Relaxed crystal structures

CuFeSc2O6 (Ibca), relaxed in r2SCAN+U:
{"group": "Ibca", "cell": {"a": 8.962, "b": 9.862, "c": 10.019}, "sites": [["Cu", "8b", 0.25, 0.25, 0.25], ["Sc", "8c", 0.9748, 0, 0.25], ["Sc", "8d", 0.25, 0.9739, 0], ["Fe", "8e", 0, 0.25, 0.9558], ["O", "16f", 0.4381, 0.1186, 0.4145], ["O", "16f", 0.3612, 0.3784, 0.1641], ["O", "16f", 0.1669, 0.3693, 0.3709]]}

CuFeSc2O6 (C2/m), relaxed in r2SCAN+U:
{"group": "C2/m", "cell": {"a": 11.415, "b": 3.259, "c": 5.954, "beta": 99.29}, "sites": [["Cu", "2a", 0, 0, 0], ["Fe", "2d", 0, 0.5, 0.5], ["Sc", "4i", 0.7711, 0, 0.26], ["O", "4i", -0.0289, 0, 0.2879], ["O", "4i", 0.1658, 0, 0.0794], ["O", "4i", 0.668, 0, 0.5303]]}

CuFeSc2O6 (Pmmn), relaxed in r2SCAN+U:
{"group": "Pmmn", "origin": 1, "cell": {"a": 11.497, "b": 3.218, "c": 5.959}, "sites": [["Cu", "2a", 0, 0, 0.0781], ["Fe", "2b", 0, 0.5, 0.5704], ["Sc", "4f", 0.2403, 0, 0.7476], ["O", "2a", 0, 0, 0.3754], ["O", "2a", 0, 0, 0.7779], ["O", "4f", 0.1623, 0, 0.0793], ["O", "4f", 0.329, 0, 0.4173]]}

CuFeSc2O6 (P2/m), relaxed in r2SCAN+U:
{"group": "P2/m", "cell": {"a": 6.057, "b": 3.214, "c": 5.982, "beta": 109.35}, "sites": [["Cu", "1a", 0, 0, 0], ["Sc", "1e", 0.5, 0.5, 0], ["Fe", "1f", 0, 0.5, 0.5], ["Sc", "1g", 0.5, 0, 0.5], ["O", "2m", 0.3176, 0, 0.0855], ["O", "2m", 0.0419, 0, 0.3125], ["O", "2n", 0.6507, 0.5, 0.3699]]}

CuFeSc2O6 (Cm), relaxed in r2SCAN+U:
{"group": "Cm", "cell": {"a": 11.548, "b": 3.271, "c": 5.947, "beta": 98.47}, "sites": [["Cu", "2a", 0, 0, 0], ["Sc", "2a", 0.5004, 0, 0.5055], ["Sc", "2a", 0.7715, 0, 0.2579], ["Fe", "2a", 0.2312, 0, 0.7365], ["O", "2a", 0.968, 0, 0.2831], ["O", "2a", 0.0306, 0, 0.7185], ["O", "2a", 0.1657, 0, 0.0765], ["O", "2a", 0.8357, 0, 0.9172], ["O", "2a", 0.677, 0, 0.555], ["O", "2a", 0.3253, 0, 0.4671]]}

CuFeSc2O6 (Ibca), relaxed in r2SCAN+U:
{"group": "Ibca", "cell": {"a": 9.179, "b": 9.798, "c": 9.96}, "sites": [["Fe", "8b", 0.25, 0.25, 0.25], ["Sc", "8c", 0.9623, 0, 0.25], ["Sc", "8d", 0.25, 0.9546, 0], ["Cu", "8e", 0, 0.25, 0.9853], ["O", "16f", 0.4014, 0.1574, 0.3839], ["O", "16f", 0.4026, 0.3621, 0.1381], ["O", "16f", 0.2068, 0.4044, 0.3588]]}

CuFeSc2O6 (Pbam), relaxed in r2SCAN+U:
{"group": "Pbam", "cell": {"a": 9.895, "b": 6.989, "c": 3.17}, "sites": [["Fe", "2a", 0, 0, 0], ["Cu", "2c", 0, 0.5, 0], ["Sc", "4h", 0.2364, 0.771, 0.5], ["O", "4h", 0.1282, 0.043, 0.5], ["O", "4g", 0.9114, 0.269, 0], ["O", "4g", 0.3381, 0.886, 0]]}

CuSc2GaO6 (Ibca), relaxed in r2SCAN+U:
{"group": "Ibca", "cell": {"a": 8.946, "b": 9.824, "c": 9.958}, "sites": [["Cu", "8b", 0.25, 0.25, 0.25], ["Sc", "8c", 0.9744, 0, 0.25], ["Sc", "8d", 0.25, 0.9742, 0], ["Ga", "8e", 0, 0.25, 0.9571], ["O", "16f", 0.4376, 0.1197, 0.4155], ["O", "16f", 0.3601, 0.3803, 0.1658], ["O", "16f", 0.1627, 0.3656, 0.3736]]}

CuSc2GaO6 (C2/m), relaxed in r2SCAN+U:
{"group": "C2/m", "cell": {"a": 11.335, "b": 3.243, "c": 5.943, "beta": 99.31}, "sites": [["Cu", "2a", 0, 0, 0], ["Ga", "2d", 0, 0.5, 0.5], ["Sc", "4i", 0.7711, 0, 0.2606], ["O", "4i", -0.0291, 0, 0.2881], ["O", "4i", 0.1659, 0, 0.0802], ["O", "4i", 0.6654, 0, 0.5267]]}
